Relaxed structures from a DFT study of a free-standing (100) film of 6 cation layers cut from polar orthorhombic (Pca21) Hf0.5Zr0.5O2; polar axis c, Hf and Zr in alternate planes, with 2 × (O replaced by NH) on each face per 26 Å² cell

They can include metastable forms, forms that only their symmetry keeps from distorting, and reference structures, such as a clean host or a free molecule. Many lattices were held, and may come from another functional. Learned potentials proposed many of the starting structures, and made any amorphous part.

A film (4 H, 6 Hf, 4 N, 20 O and 6 Zr atoms), relaxed in r2SCAN+rVV10:
40
Lattice="5.0387 0 0 0 5.0614 0 0 0 31.1" pbc="T T F"
H 4.561 4.771 7.012
H 0.642 0.834 7.356
N 0.024 0.142 7.791
O 2.425 2.331 7.883
Zr 1.349 3.634 8.932
Hf 3.607 1.256 9.176
O 4.712 2.908 9.64
N 2.335 4.982 10.036
O 2.382 2.445 10.506
O 4.755 0.448 10.792
Zr 3.691 3.781 11.442
Hf 1.35 1.153 11.759
O 0.346 2.973 12.265
O 2.699 4.987 12.815
O 2.69 2.434 13.066
O 0.297 0.434 13.478
Zr 1.316 3.683 14.064
Hf 3.672 1.163 14.402
O 4.678 2.951 14.93
O 2.317 4.961 15.433
O 2.318 2.412 15.684
O 4.704 0.428 16.131
Zr 3.688 3.689 16.699
Hf 1.332 1.135 17.034
O 0.328 2.934 17.583
O 2.694 4.959 18.048
O 2.707 2.413 18.302
O 0.321 0.428 18.795
Zr 1.337 3.648 19.343
Hf 3.681 1.201 19.658
O 4.74 2.906 20.285
O 2.371 4.954 20.603
N 2.34 2.417 21.078
O 4.716 0.32 21.418
Zr 3.601 3.727 21.952
Hf 1.345 1.042 22.135
O 2.407 4.84 23.224
N 0.101 2.557 23.31
H 0.716 3.254 23.743
H 4.643 2.118 24.088

A film (4 H, 6 Hf, 4 N, 20 O and 6 Zr atoms), relaxed in r2SCAN+rVV10:
40
Lattice="5.0387 0 0 0 5.0614 0 0 0 31.1" pbc="T T F"
H 4.576 4.764 6.992
H 0.657 0.826 7.342
N 0.037 0.132 7.773
O 2.431 2.315 7.863
Zr 1.359 3.621 8.912
Hf 3.616 1.243 9.158
O 4.719 2.898 9.619
N 2.344 4.969 10.018
O 2.39 2.432 10.486
O 4.763 0.438 10.775
Zr 3.701 3.768 11.422
Hf 1.36 1.141 11.741
O 0.358 2.963 12.245
O 2.711 4.975 12.798
O 2.703 2.422 13.045
O 0.311 0.423 13.461
Zr 1.331 3.67 14.046
Hf 3.68 1.148 14.384
O 4.69 2.938 14.91
O 2.329 4.944 15.421
O 2.333 2.396 15.661
O 4.713 0.418 16.11
Zr 3.712 3.668 16.678
Hf 1.337 1.126 17.018
O 0.353 2.922 17.559
O 2.713 4.946 18.043
O 2.734 2.402 18.279
O 0.326 0.392 18.758
Zr 1.39 3.656 19.329
Hf 3.661 1.139 19.633
O 4.834 2.79 20.269
O 2.353 4.951 20.642
N 2.412 2.424 21.021
O 4.734 0.258 21.344
Zr 3.776 3.626 21.908
Hf 1.232 1.233 22.073
O 0.056 2.575 23.037
N 2.415 4.981 23.42
H 1.793 4.374 23.958
H 2.999 0.394 24.108

A film (4 H, 6 Hf, 4 N, 20 O and 6 Zr atoms), relaxed in r2SCAN+rVV10:
40
Lattice="5.0387 0 0 0 5.0614 0 0 0 31.3" pbc="T T F"
H 4.581 4.782 7.025
H 0.662 0.846 7.367
N 0.044 0.154 7.803
O 2.448 2.349 7.899
Zr 1.369 3.65 8.947
Hf 3.629 1.271 9.189
O 4.737 2.917 9.658
N 2.357 4.998 10.047
O 2.406 2.46 10.527
O 4.782 0.452 10.796
Zr 3.713 3.798 11.458
Hf 1.368 1.166 11.771
O 0.353 2.969 12.289
O 2.713 5 12.822
O 2.699 2.447 13.101
O 0.303 0.422 13.473
Zr 1.327 3.695 14.086
Hf 3.693 1.165 14.415
O 4.722 2.92 14.973
O 2.342 4.969 15.432
O 2.356 2.421 15.739
O 4.744 0.382 16.107
Zr 3.718 3.692 16.741
Hf 1.34 1.133 17.038
O 0.28 2.834 17.662
O 2.678 4.958 18.037
O 2.677 2.417 18.41
O 0.249 0.266 18.695
Zr 1.308 3.676 19.411
Hf 3.718 1.123 19.648
O 4.981 2.564 20.429
O 2.368 4.997 20.604
O 2.483 2.453 21.091
O 4.816 0.076 21.27
Hf 1.17 1.245 22.083
Zr 3.644 3.779 22.161
N 5.005 2.544 23.198
N 2.374 0.005 23.256
H 0.054 2.617 24.211
H 2.383 0.035 24.275
